Relaxed structures from a DFT study of the etch step (*N)3SiF + HF(g) + H2O(g) → (*N)2SiF2 + *NH + H2O(g) (HF breaking the Si-N back bond, with H2O as the proton's relay) on amorphous Si3N4 with 4.3 NH2 and 4.3 NH per nm²

They can include metastable forms, forms that only their symmetry keeps from distorting, and reference structures, such as a clean host or a free molecule. Many lattices were held, and may come from another functional. Learned potentials proposed many of the starting structures, and made any amorphous part.

A slab (2 F, 29 H, 45 N, 1 O and 31 Si atoms), relaxed in r2SCAN+rVV10 with the first 39 atoms held:
108
Lattice="10.7284 0 0 0.5929 10.8538 0 0 0 25" pbc="T T F"
H 2.188 4.547 6
H 5.754 2.33 6.18
H 10.494 4.261 6.169
H 3.997 7.335 6.398
H 6.981 8.052 6.418
H 3.483 2.948 6.589
H 6.258 10.457 6.727
H 5.228 4.859 6.786
Si 1.007 4.577 6.898
H 1.956 8.568 7.009
H 10.335 1.802 7.179
N 3.734 6.919 7.282
Si 5.192 1.868 7.478
N 3.711 2.662 7.536
N 8.811 6.255 7.483
H 2.967 10.382 7.474
N 5.474 0.144 7.553
H 8.732 0.884 7.606
H 11.187 8.916 7.608
N 0.959 6.191 7.706
Si 7.428 7.49 7.714
N 8.138 0.096 7.828
Si 4.791 5.75 7.882
Si 2.231 7.385 7.867
N 10.335 8.554 8.019
N 1.193 3.546 8.275
Si 10.277 6.88 8.401
N 3.258 10.443 8.433
Si 10.619 2.415 8.501
N 6.178 6.616 8.522
Si 6.697 0.455 8.707
N 6.376 2.136 8.839
Si 2.889 3.427 8.774
Si 9.291 9.658 8.783
Si 8.696 4.95 8.914
N 7.897 8.588 8.904
N 9.094 3.269 8.985
N 3.942 4.813 9.137
N 2.371 7.853 9.543
Si 2.259 0.788 9.622
N 0.54 1.145 9.559
Si 3.5 9.257 9.629
Si 7.486 3.031 9.844
N 9.808 5.974 9.779
N 7.28 4.745 9.897
N 3.041 2.272 10.021
N 4.992 8.62 10.004
Si 6.649 8.921 10.05
Si 6.454 6.217 10.221
N 7.111 10.533 10.349
N 9.65 10.526 10.31
Si 3.983 5.106 10.815
N 3.434 10.553 10.804
Si 10.523 0.279 10.897
H 0.248 3.679 10.948
Si 2 7.081 11.125
N 7.065 7.603 11.114
N 5.054 6.294 11.257
N 2.403 5.378 11.416
Si 10.046 5.731 11.439
N 7.731 2.423 11.45
N 4.692 3.776 11.55
Si 8.435 10.322 11.515
Si 3.688 2.45 11.616
N 10.308 4.036 11.626
Si 4.723 7.955 11.635
N 0.969 9.696 11.604
N 0.409 7.039 11.731
N 3.048 8.031 12.148
N 4.752 1.253 12.212
N 10.501 1.388 12.252
Si 9.346 2.735 12.262
Si 4.376 10.71 12.269
H 5.182 3.988 12.416
Si 10.664 8.554 12.379
N 9.002 8.855 12.354
Si 6.443 1.729 12.55
N 8.772 6.03 12.539
Si 7.961 7.511 12.56
N 5.251 9.286 12.611
N 2.338 2.781 12.705
Si 2.15 9.408 12.828
N 7.35 0.328 12.898
Si 2.222 4.489 12.91
Si 1.273 1.491 13.248
H 8.617 5.318 13.249
N 2.333 0.034 13.294
H 5.884 9.176 13.397
N 6.195 2.819 13.84
F 0.999 4.954 13.813
H 8.239 10.853 13.809
N 8.998 3.238 13.883
F 3.433 4.935 13.872
N 0.873 8.785 13.869
N 7.104 7.697 14.047
H 6.898 3.46 14.173
H 9.885 3.456 14.337
H 5.348 2.796 14.385
H 6.534 6.939 14.401
H 8.58 2.506 14.451
H 1.049 7.987 14.47
N 0.734 1.883 14.825
H 7.651 8.099 14.799
H 10.494 9.949 14.824
H 10.697 1.297 15.156
O 9.848 10.537 15.296
H 1.463 1.909 15.527
H 9.857 10.226 16.206

A slab (2 F, 29 H, 45 N, 1 O and 31 Si atoms), relaxed in r2SCAN+rVV10 with the first 39 atoms held:
108
Lattice="10.7284 0 0 0.5929 10.8538 0 0 0 25" pbc="T T F"
H 2.188 4.547 6
H 5.754 2.33 6.18
H 10.494 4.261 6.169
H 3.997 7.335 6.398
H 6.981 8.052 6.418
H 3.483 2.948 6.589
H 6.258 10.457 6.727
H 5.228 4.859 6.786
Si 1.007 4.577 6.898
H 1.956 8.568 7.009
H 10.335 1.802 7.179
N 3.734 6.919 7.282
Si 5.192 1.868 7.478
N 3.711 2.662 7.536
N 8.811 6.255 7.483
H 2.967 10.382 7.474
N 5.474 0.144 7.553
H 8.732 0.884 7.606
H 11.187 8.916 7.608
N 0.959 6.191 7.706
Si 7.428 7.49 7.714
N 8.138 0.096 7.828
Si 4.791 5.75 7.882
Si 2.231 7.385 7.867
N 10.335 8.554 8.019
N 1.193 3.546 8.275
Si 10.277 6.88 8.401
N 3.258 10.443 8.433
Si 10.619 2.415 8.501
N 6.178 6.616 8.522
Si 6.697 0.455 8.707
N 6.376 2.136 8.839
Si 2.889 3.427 8.774
Si 9.291 9.658 8.783
Si 8.696 4.95 8.914
N 7.897 8.588 8.904
N 9.094 3.269 8.985
N 3.942 4.813 9.137
N 2.371 7.853 9.543
Si 2.253 0.797 9.615
N 0.533 1.139 9.566
Si 3.476 9.266 9.633
Si 7.497 3.028 9.842
N 9.799 5.96 9.786
N 7.272 4.741 9.89
N 3.08 2.257 9.99
N 4.98 8.658 10.031
Si 6.645 8.917 10.034
Si 6.421 6.197 10.215
N 7.099 10.528 10.346
N 9.642 10.516 10.319
Si 3.923 5.091 10.82
N 3.402 10.558 10.811
Si 10.521 0.266 10.909
Si 1.953 7.069 11.106
N 7.021 7.593 11.095
N 5.002 6.288 11.234
N 2.3 5.344 11.278
N 7.789 2.456 11.457
Si 10.023 5.749 11.452
Si 8.42 10.332 11.515
Si 3.663 2.448 11.612
N 4.646 3.79 11.588
Si 4.709 7.945 11.617
N 0.952 9.673 11.615
N 11.096 7.056 11.741
N 10.512 4.111 11.819
N 4.736 1.255 12.221
N 3.032 7.973 12.169
N 10.489 1.351 12.283
Si 9.422 2.759 12.292
Si 1.438 4.234 12.328
Si 4.359 10.706 12.259
Si 10.619 8.565 12.429
N 8.934 8.848 12.374
N 2.224 2.71 12.55
H 5.084 4.02 12.477
N 8.712 6.014 12.516
Si 7.889 7.49 12.548
Si 6.444 1.774 12.557
N 5.251 9.261 12.661
N 7.387 0.39 12.894
Si 2.118 9.366 12.851
Si 1.282 1.424 13.247
H 8.57 5.277 13.205
N 2.932 10.824 13.319
H 5.127 9.068 13.652
H 7.897 10.7 13.741
N 6.193 2.844 13.849
F 1.421 4.95 13.771
H 3.606 6.602 13.797
N 9.003 3.225 13.91
N 0.846 8.784 13.879
N 6.956 7.389 14.028
H 6.891 3.511 14.14
H 5.103 6.517 14.236
H 8.507 2.505 14.427
H 5.325 2.906 14.366
H 9.872 3.382 14.423
O 4.193 6.259 14.494
H 6.786 8.269 14.498
H 0.961 8.067 14.584
H 7.419 6.783 14.7
N 0.861 1.974 14.813
H 3.935 4.808 14.96
H 1.633 2.398 15.317
F 3.847 3.892 15.272
H 0.36 1.335 15.417

A slab (2 F, 29 H, 45 N, 1 O and 31 Si atoms), relaxed in r2SCAN+rVV10 with the first 39 atoms held:
108
Lattice="10.7284 0 0 0.5929 10.8538 0 0 0 25" pbc="T T F"
H 2.188 4.547 6
H 5.754 2.33 6.18
H 10.494 4.261 6.169
H 3.997 7.335 6.398
H 6.981 8.052 6.418
H 3.483 2.948 6.589
H 6.258 10.457 6.727
H 5.228 4.859 6.786
Si 1.007 4.577 6.898
H 1.956 8.568 7.009
H 10.335 1.802 7.179
N 3.734 6.919 7.282
Si 5.192 1.868 7.478
N 3.711 2.662 7.536
N 8.811 6.255 7.483
H 2.967 10.382 7.474
N 5.474 0.144 7.553
H 8.732 0.884 7.606
H 11.187 8.916 7.608
N 0.959 6.191 7.706
Si 7.428 7.49 7.714
N 8.138 0.096 7.828
Si 4.791 5.75 7.882
Si 2.231 7.385 7.867
N 10.335 8.554 8.019
N 1.193 3.546 8.275
Si 10.277 6.88 8.401
N 3.258 10.443 8.433
Si 10.619 2.415 8.501
N 6.178 6.616 8.522
Si 6.697 0.455 8.707
N 6.376 2.136 8.839
Si 2.889 3.427 8.774
Si 9.291 9.658 8.783
Si 8.696 4.95 8.914
N 7.897 8.588 8.904
N 9.094 3.269 8.985
N 3.942 4.813 9.137
N 2.371 7.853 9.543
Si 2.26 0.792 9.618
N 0.541 1.14 9.56
Si 3.489 9.26 9.631
Si 7.494 3.032 9.84
N 9.799 5.963 9.782
N 7.273 4.743 9.89
N 3.061 2.271 10.014
N 4.982 8.627 9.996
Si 6.639 8.918 10.041
Si 6.428 6.206 10.217
N 7.104 10.532 10.341
N 9.647 10.524 10.311
Si 3.932 5.096 10.822
N 3.431 10.561 10.806
Si 10.525 0.271 10.896
Si 1.967 7.077 11.104
N 7.032 7.595 11.108
N 5.011 6.288 11.234
N 2.309 5.345 11.286
Si 10.026 5.763 11.443
N 7.785 2.469 11.464
Si 8.429 10.324 11.506
Si 3.674 2.448 11.621
N 4.647 3.796 11.611
Si 4.707 7.944 11.619
N 0.966 9.696 11.62
N 11.11 7.06 11.735
N 10.519 4.116 11.796
N 3.037 8.001 12.134
N 4.742 1.266 12.246
N 10.492 1.378 12.258
Si 9.42 2.781 12.279
Si 1.427 4.252 12.315
Si 4.379 10.701 12.265
Si 10.646 8.573 12.42
N 8.971 8.856 12.361
H 5.079 4.066 12.491
N 8.719 6.022 12.506
Si 6.46 1.765 12.557
N 2.248 2.732 12.632
Si 7.918 7.512 12.558
N 5.257 9.277 12.593
Si 2.144 9.364 12.845
N 7.388 0.373 12.885
Si 1.257 1.393 13.238
H 8.608 5.328 13.241
N 2.94 10.842 13.309
H 5.798 9.114 13.44
H 7.914 10.686 13.736
F 1.362 4.942 13.782
N 6.241 2.788 13.899
N 9.025 3.263 13.892
N 0.872 8.779 13.875
N 7.052 7.674 14.042
H 6.793 3.609 14.088
H 3.079 3.293 14.235
H 6.397 6.94 14.301
H 8.453 2.623 14.433
H 5.39 2.753 14.438
H 9.868 3.463 14.424
F 5.018 5.504 14.507
H 1.006 8.027 14.539
H 4.386 4.8 14.748
N 0.767 1.802 14.841
H 7.637 7.892 14.839
H 10.649 1.328 15.135
O 3.448 3.647 15.084
H 1.486 1.614 15.532
H 2.669 4.056 15.484

A slab (2 F, 29 H, 45 N, 1 O and 31 Si atoms), relaxed in r2SCAN+rVV10 with the first 39 atoms held:
108
Lattice="10.7284 0 0 0.5929 10.8538 0 0 0 25" pbc="T T F"
H 2.188 4.547 6
H 5.754 2.33 6.18
H 10.494 4.261 6.169
H 3.997 7.335 6.398
H 6.981 8.052 6.418
H 3.483 2.948 6.589
H 6.258 10.457 6.727
H 5.228 4.859 6.786
Si 1.007 4.577 6.898
H 1.956 8.568 7.009
H 10.335 1.802 7.179
N 3.734 6.919 7.282
Si 5.192 1.868 7.478
N 3.711 2.662 7.536
N 8.811 6.255 7.483
H 2.967 10.382 7.474
N 5.474 0.144 7.553
H 8.732 0.884 7.606
H 11.187 8.916 7.608
N 0.959 6.191 7.706
Si 7.428 7.49 7.714
N 8.138 0.096 7.828
Si 4.791 5.75 7.882
Si 2.231 7.385 7.867
N 10.335 8.554 8.019
N 1.193 3.546 8.275
Si 10.277 6.88 8.401
N 3.258 10.443 8.433
Si 10.619 2.415 8.501
N 6.178 6.616 8.522
Si 6.697 0.455 8.707
N 6.376 2.136 8.839
Si 2.889 3.427 8.774
Si 9.291 9.658 8.783
Si 8.696 4.95 8.914
N 7.897 8.588 8.904
N 9.094 3.269 8.985
N 3.942 4.813 9.137
N 2.371 7.853 9.543
Si 2.264 0.795 9.618
N 0.541 1.14 9.561
Si 3.486 9.261 9.63
Si 7.496 3.03 9.84
N 9.799 5.964 9.78
N 7.274 4.742 9.892
N 3.076 2.267 10.006
N 4.98 8.627 9.993
Si 6.637 8.919 10.038
Si 6.425 6.203 10.216
N 7.101 10.532 10.341
N 9.645 10.516 10.314
Si 3.927 5.092 10.824
N 3.427 10.56 10.809
Si 10.521 0.271 10.895
Si 1.963 7.076 11.103
N 7.031 7.594 11.102
N 5.01 6.286 11.242
N 2.303 5.347 11.287
Si 10.027 5.762 11.439
N 7.793 2.464 11.46
Si 8.423 10.329 11.51
Si 3.653 2.453 11.633
N 4.637 3.798 11.628
Si 4.704 7.946 11.612
N 0.962 9.695 11.623
N 11.104 7.064 11.732
N 10.51 4.115 11.782
N 3.036 7.998 12.133
N 4.734 1.272 12.249
N 10.481 1.371 12.26
Si 9.426 2.775 12.264
Si 1.425 4.238 12.306
Si 4.381 10.705 12.264
Si 10.641 8.574 12.425
N 8.962 8.858 12.376
N 8.728 6.031 12.509
Si 6.451 1.775 12.562
N 2.203 2.715 12.585
H 4.942 4.089 12.553
Si 7.913 7.512 12.551
N 5.259 9.277 12.587
Si 2.143 9.359 12.841
N 7.38 0.38 12.885
Si 1.268 1.382 13.226
H 8.561 5.312 13.204
N 2.942 10.832 13.314
H 5.782 9.12 13.444
H 7.921 10.707 13.745
F 1.299 4.934 13.77
N 6.275 2.784 13.92
N 9.064 3.264 13.887
N 0.874 8.773 13.876
H 6.867 3.594 14.027
N 7.016 7.626 14.028
H 6.341 6.896 14.234
H 5.36 2.966 14.307
H 9.807 3.75 14.372
H 8.527 2.673 14.509
H 1.013 8.015 14.533
F 4.235 4.605 14.699
N 0.863 1.662 14.898
H 7.579 7.788 14.855
H 10.608 1.83 15.073
H 3.486 4.23 15.229
H 1.154 0.87 15.462
H 1.867 3.001 15.612
H 1.747 4.513 15.819
O 2.333 3.777 16.033

A slab (2 F, 29 H, 45 N, 1 O and 31 Si atoms), relaxed in r2SCAN+rVV10 with the first 39 atoms held:
108
Lattice="10.7284 0 0 0.5929 10.8538 0 0 0 25" pbc="T T F"
H 2.188 4.547 6
H 5.754 2.33 6.18
H 10.494 4.261 6.169
H 3.997 7.335 6.398
H 6.981 8.052 6.418
H 3.483 2.948 6.589
H 6.258 10.457 6.727
H 5.228 4.859 6.786
Si 1.007 4.577 6.898
H 1.956 8.568 7.009
H 10.335 1.802 7.179
N 3.734 6.919 7.282
Si 5.192 1.868 7.478
N 3.711 2.662 7.536
N 8.811 6.255 7.483
H 2.967 10.382 7.474
N 5.474 0.144 7.553
H 8.732 0.884 7.606
H 11.187 8.916 7.608
N 0.959 6.191 7.706
Si 7.428 7.49 7.714
N 8.138 0.096 7.828
Si 4.791 5.75 7.882
Si 2.231 7.385 7.867
N 10.335 8.554 8.019
N 1.193 3.546 8.275
Si 10.277 6.88 8.401
N 3.258 10.443 8.433
Si 10.619 2.415 8.501
N 6.178 6.616 8.522
Si 6.697 0.455 8.707
N 6.376 2.136 8.839
Si 2.889 3.427 8.774
Si 9.291 9.658 8.783
Si 8.696 4.95 8.914
N 7.897 8.588 8.904
N 9.094 3.269 8.985
N 3.942 4.813 9.137
N 2.371 7.853 9.543
Si 2.265 0.794 9.616
N 0.543 1.138 9.555
Si 3.489 9.261 9.63
Si 7.494 3.029 9.838
N 9.806 5.957 9.783
N 7.281 4.745 9.906
N 3.074 2.264 10
N 4.983 8.625 10
Si 6.641 8.917 10.044
Si 6.422 6.205 10.215
N 7.102 10.532 10.342
N 9.646 10.527 10.311
Si 3.926 5.098 10.824
N 3.436 10.562 10.804
Si 10.532 0.265 10.89
Si 1.961 7.08 11.11
N 7.044 7.585 11.1
N 5.012 6.289 11.247
N 2.302 5.349 11.291
Si 10.038 5.756 11.444
N 7.785 2.458 11.455
Si 8.425 10.349 11.508
Si 3.663 2.451 11.619
N 4.644 3.794 11.592
Si 4.698 7.949 11.62
N 0.974 9.683 11.599
N 11.101 7.064 11.75
N 10.516 4.114 11.818
N 3.034 7.999 12.145
N 4.743 1.273 12.242
N 10.495 1.356 12.255
Si 9.427 2.752 12.273
Si 1.44 4.236 12.331
Si 4.381 10.708 12.264
Si 10.642 8.59 12.42
N 8.963 8.872 12.363
H 5.096 4.016 12.476
Si 6.45 1.785 12.558
N 2.231 2.716 12.584
N 8.766 6.051 12.561
Si 7.915 7.534 12.554
N 5.269 9.281 12.585
Si 2.142 9.373 12.845
N 7.386 0.396 12.898
H 8.36 5.236 13.021
Si 1.273 1.408 13.233
N 2.943 10.841 13.308
H 5.727 9.093 13.474
H 7.879 10.687 13.732
N 6.177 2.874 13.846
F 1.395 4.924 13.799
N 8.993 3.197 13.88
N 0.856 8.82 13.871
N 7.059 7.668 14.051
H 9.648 6.133 14.25
H 6.858 3.501 14.252
H 8.475 2.493 14.394
H 5.353 2.757 14.416
H 9.836 3.375 14.421
H 6.627 6.822 14.411
H 0.937 8.124 14.6
N 0.766 1.865 14.813
H 7.647 8.027 14.797
H 0.079 1.243 15.224
O 9.84 6.085 15.215
H 10.646 5.554 15.255
H 1.527 1.979 15.473
H 8.46 5.442 15.645
F 7.543 5.166 15.78
